Relaxed structures from a DFT study of Al on Si's site next to F on O's site in SiO2 (P3221)

They can include metastable forms, forms that only their symmetry keeps from distorting, and reference structures, such as a clean host or a free molecule. Many lattices were held, and may come from another functional. Learned potentials proposed many of the starting structures, and made any amorphous part.

A supercell with the defect (1 Al, 1 F, 47 O and 23 Si atoms), relaxed in r2SCAN:
72
Lattice="0 -8.5203 -5.416 0 8.5203 -5.416 9.8384 0 -5.416" pbc="T T T"
O 8.156 0.606 -13.83
O 6.289 -1.15 -13.251
O 8.714 3.087 -13.251
Si 9.645 4.269 -12.681
Si 9.687 -4.277 -12.618
Si 7.226 0.013 -12.647
O 8.762 -3.114 -11.991
O 6.294 1.176 -12.025
O 8.735 5.406 -12.005
O 8.164 -0.597 -11.478
O 3.187 -0.657 -11.445
O 5.718 3.685 -11.439
Si 3.751 -2.029 -10.826
Si 8.676 -1.987 -10.834
Si 6.235 2.284 -10.843
Si 8.682 6.53 -10.839
O 7.771 -6.004 -10.25
O 5.207 -1.766 -10.188
O 2.788 2.485 -10.194
O 7.71 2.489 -10.207
O 2.76 -2.563 -9.662
O 7.672 -2.498 -9.676
O 5.253 1.754 -9.672
O 7.673 6.041 -9.676
O 0.352 1.771 -9.599
Si 8.696 -6.527 -9.037
Si 1.304 -2.293 -9.026
Si 6.214 -2.258 -9.022
Si 3.793 1.987 -9.032
Si 8.691 1.997 -9.025
Si 6.217 6.28 -9.026
O 0.773 -3.672 -8.383
O 3.266 0.598 -8.396
O 8.242 0.572 -8.433
O 5.689 4.883 -8.417
O 5.694 -3.62 -8.347
O 1.385 -1.165 -7.867
O 6.305 -1.117 -7.881
O 8.746 3.101 -7.852
O 3.794 -5.361 -7.788
O 3.86 3.086 -7.843
Si 7.273 0.009 -7.261
Si 4.742 -4.237 -7.183
Si 2.327 -0.022 -7.243
Si 4.796 4.255 -7.228
O 6.386 1.22 -6.694
O 1.379 1.143 -6.618
O 3.831 5.37 -6.574
O 1.323 -7.424 -6.536
O 3.832 -3.068 -6.534
O 8.177 -0.604 -6.068
O 0.793 3.669 -6.107
O 5.764 3.674 -6.076
O 0.783 -4.901 -6.043
O 3.224 -0.58 -6.03
Si 1.209 2.258 -5.501
Si 6.297 2.271 -5.463
Si 1.317 -6.281 -5.397
Si 3.75 -1.959 -5.371
F 2.712 2.503 -4.853
O 0.295 -1.725 -4.775
O 0.304 6.738 -4.772
O 5.211 -1.702 -4.747
O 5.319 1.704 -4.35
O 0.336 1.806 -4.252
O 2.743 -2.456 -4.205
Si 1.263 -2.262 -3.596
Al 3.879 1.883 -3.487
O 0.721 -3.684 -3.048
O 3.085 0.465 -3.014
O 1.25 -1.244 -2.34
Si 2.227 -0.072 -1.785

A supercell with the defect (1 Al, 1 F, 47 O and 23 Si atoms), relaxed in HSE06:
72
Lattice="0 -8.5203 -5.416 0 8.5203 -5.416 9.8384 0 -5.416" pbc="T T T"
O 8.162 0.617 -13.82
O 6.298 -1.14 -13.261
O 8.717 3.096 -13.262
Si 9.648 4.269 -12.682
Si 9.695 -4.277 -12.618
Si 7.233 0.012 -12.647
O 8.772 -3.123 -11.983
O 6.304 1.169 -12.017
O 8.742 5.398 -11.995
O 3.198 -0.67 -11.461
O 8.169 -0.609 -11.489
O 5.726 3.675 -11.448
Si 3.748 -2.036 -10.827
Si 8.672 -1.994 -10.835
Si 6.233 2.279 -10.843
Si 8.676 6.523 -10.837
O 7.758 -6.007 -10.24
O 5.193 -1.768 -10.176
O 2.776 2.489 -10.181
O 7.698 2.487 -10.196
O 2.745 -2.559 -9.674
O 7.657 -2.501 -9.69
O 5.239 1.754 -9.686
O 7.657 6.04 -9.687
O 0.34 1.771 -9.608
Si 8.692 -6.522 -9.037
Si 1.3 -2.286 -9.025
Si 6.211 -2.254 -9.023
Si 3.79 1.993 -9.032
Si 8.69 2.002 -9.026
Si 6.211 6.285 -9.025
O 0.781 -3.66 -8.371
O 3.27 0.609 -8.389
O 8.25 0.583 -8.423
O 5.689 4.896 -8.406
O 5.696 -3.608 -8.337
O 1.393 -1.154 -7.877
O 6.317 -1.109 -7.893
O 3.87 3.092 -7.852
O 8.757 3.111 -7.864
O 3.806 -5.355 -7.792
Si 7.282 0.008 -7.262
Si 4.75 -4.238 -7.18
Si 2.335 -0.021 -7.244
Si 4.802 4.253 -7.226
O 6.395 1.21 -6.687
O 1.393 1.137 -6.608
O 3.837 5.356 -6.561
O 1.337 -7.433 -6.523
O 3.839 -3.081 -6.521
O 0.785 -4.914 -6.052
O 8.181 -0.617 -6.077
O 0.793 3.658 -6.118
O 5.77 3.662 -6.086
O 3.231 -0.593 -6.043
Si 1.209 2.256 -5.503
Si 6.293 2.264 -5.465
Si 1.315 -6.286 -5.395
Si 3.745 -1.965 -5.371
O 0.279 -1.724 -4.762
F 2.698 2.519 -4.844
O 0.287 6.736 -4.758
O 5.195 -1.702 -4.734
O 5.306 1.703 -4.362
O 0.325 1.806 -4.265
O 2.728 -2.453 -4.216
Si 1.258 -2.256 -3.595
Al 3.882 1.888 -3.485
O 0.722 -3.674 -3.039
O 3.084 0.477 -3.011
O 1.257 -1.236 -2.346
Si 2.235 -0.072 -1.786

A supercell with the defect (1 Al, 1 F, 47 O and 23 Si atoms), relaxed in PBEsol:
72
Lattice="0 -8.5203 -5.416 0 8.5203 -5.416 9.8384 0 -5.416" pbc="T T T"
O 8.149 0.584 -13.852
O 6.269 -1.164 -13.232
O 8.705 3.068 -13.23
Si 7.215 0.014 -12.651
Si 9.639 4.269 -12.679
Si 9.677 -4.277 -12.617
O 8.743 -3.099 -12.009
O 6.274 1.193 -12.048
O 8.715 5.417 -12.02
O 8.161 -0.572 -11.464
O 3.18 -0.635 -11.424
O 5.719 3.71 -11.423
Si 3.753 -2.021 -10.825
Si 8.679 -1.976 -10.835
Si 6.239 2.293 -10.846
Si 8.685 6.536 -10.838
O 7.791 -5.986 -10.262
O 5.225 -1.753 -10.205
O 2.804 2.496 -10.207
O 7.729 2.495 -10.226
O 7.691 -2.502 -9.659
O 5.271 1.745 -9.661
O 7.692 6.033 -9.656
O 2.779 -2.574 -9.644
O 0.369 1.756 -9.586
Si 8.701 -6.534 -9.037
Si 1.307 -2.3 -9.026
Si 6.217 -2.262 -9.022
Si 3.797 1.98 -9.032
Si 8.695 1.989 -9.026
Si 6.22 6.271 -9.023
O 8.242 0.548 -8.451
O 0.768 -3.693 -8.4
O 5.69 -3.64 -8.367
O 3.266 0.575 -8.413
O 5.688 4.859 -8.432
O 6.285 -1.126 -7.861
O 3.78 -5.377 -7.769
O 1.367 -1.177 -7.849
O 3.846 3.071 -7.824
O 8.728 3.088 -7.837
Si 7.266 0.011 -7.261
Si 4.735 -4.237 -7.184
Si 2.32 -0.022 -7.243
Si 4.788 4.254 -7.225
O 6.378 1.242 -6.715
O 1.308 -7.407 -6.559
O 3.815 -3.053 -6.555
O 1.367 1.16 -6.638
O 3.813 5.385 -6.592
O 8.174 -0.583 -6.05
O 0.795 3.695 -6.088
O 0.778 -4.879 -6.025
O 3.22 -0.558 -6.011
O 5.754 3.695 -6.05
Si 1.215 2.268 -5.499
Si 6.303 2.278 -5.46
Si 1.32 -6.274 -5.399
Si 3.752 -1.953 -5.371
F 2.732 2.515 -4.86
O 0.313 -1.712 -4.792
O 5.228 -1.695 -4.762
O 0.323 6.747 -4.789
O 5.344 1.683 -4.333
O 2.759 -2.47 -4.191
O 0.356 1.796 -4.236
Si 1.265 -2.267 -3.597
Al 3.894 1.867 -3.477
O 0.714 -3.702 -3.066
O 3.088 0.438 -3.031
O 1.234 -1.257 -2.324
Si 2.221 -0.073 -1.786

A supercell with the defect (1 Al, 1 F, 47 O and 23 Si atoms), relaxed in RPBE:
72
Lattice="0 -8.5203 -5.416 0 8.5203 -5.416 9.8384 0 -5.416" pbc="T T T"
O 8.148 0.572 -13.86
O 6.257 -1.173 -13.219
O 8.689 3.067 -13.228
Si 9.63 4.272 -12.681
Si 9.67 -4.274 -12.621
Si 7.207 0.016 -12.65
O 6.253 1.2 -12.059
O 8.731 -3.086 -12.026
O 8.699 5.429 -12.031
O 8.16 -0.553 -11.452
O 3.18 -0.614 -11.406
O 5.717 3.726 -11.412
Si 3.758 -2.013 -10.824
Si 8.685 -1.968 -10.837
Si 6.238 2.298 -10.845
Si 8.688 6.542 -10.833
O 7.803 -5.977 -10.277
O 5.243 -1.746 -10.216
O 2.814 2.504 -10.219
O 7.741 2.499 -10.239
O 2.795 -2.581 -9.632
O 7.709 -2.51 -9.649
O 0.379 1.746 -9.583
O 5.281 1.739 -9.648
O 7.709 6.019 -9.64
Si 8.702 -6.537 -9.041
Si 1.313 -2.305 -9.025
Si 6.224 -2.271 -9.023
Si 3.795 1.975 -9.031
Si 8.697 1.982 -9.026
Si 6.225 6.261 -9.02
O 8.238 0.535 -8.455
O 0.77 -3.71 -8.416
O 5.697 -3.664 -8.384
O 3.264 0.559 -8.422
O 5.689 4.84 -8.436
O 3.764 -5.378 -7.759
O 1.356 -1.188 -7.832
O 6.273 -1.141 -7.847
O 3.823 3.066 -7.814
O 8.713 3.084 -7.83
Si 7.255 0.009 -7.256
Si 4.731 -4.235 -7.187
Si 2.314 -0.022 -7.239
Si 4.774 4.254 -7.223
O 6.355 1.245 -6.723
O 1.297 -7.395 -6.578
O 3.808 -3.035 -6.578
O 1.348 1.166 -6.648
O 3.796 5.399 -6.606
O 0.787 3.71 -6.076
O 0.777 -4.859 -6.017
O 8.168 -0.566 -6.031
O 3.223 -0.537 -5.996
O 5.737 3.705 -6.03
Si 1.215 2.275 -5.499
Si 6.301 2.28 -5.457
Si 1.321 -6.267 -5.403
Si 3.76 -1.947 -5.374
F 2.747 2.53 -4.877
O 0.332 -1.705 -4.806
O 5.247 -1.693 -4.774
O 0.337 6.757 -4.797
O 5.366 1.668 -4.313
O 2.777 -2.488 -4.188
O 0.37 1.788 -4.224
Si 1.275 -2.273 -3.601
Al 3.906 1.862 -3.467
O 0.718 -3.714 -3.073
O 3.104 0.422 -3.033
O 1.233 -1.261 -2.322
Si 2.221 -0.07 -1.786
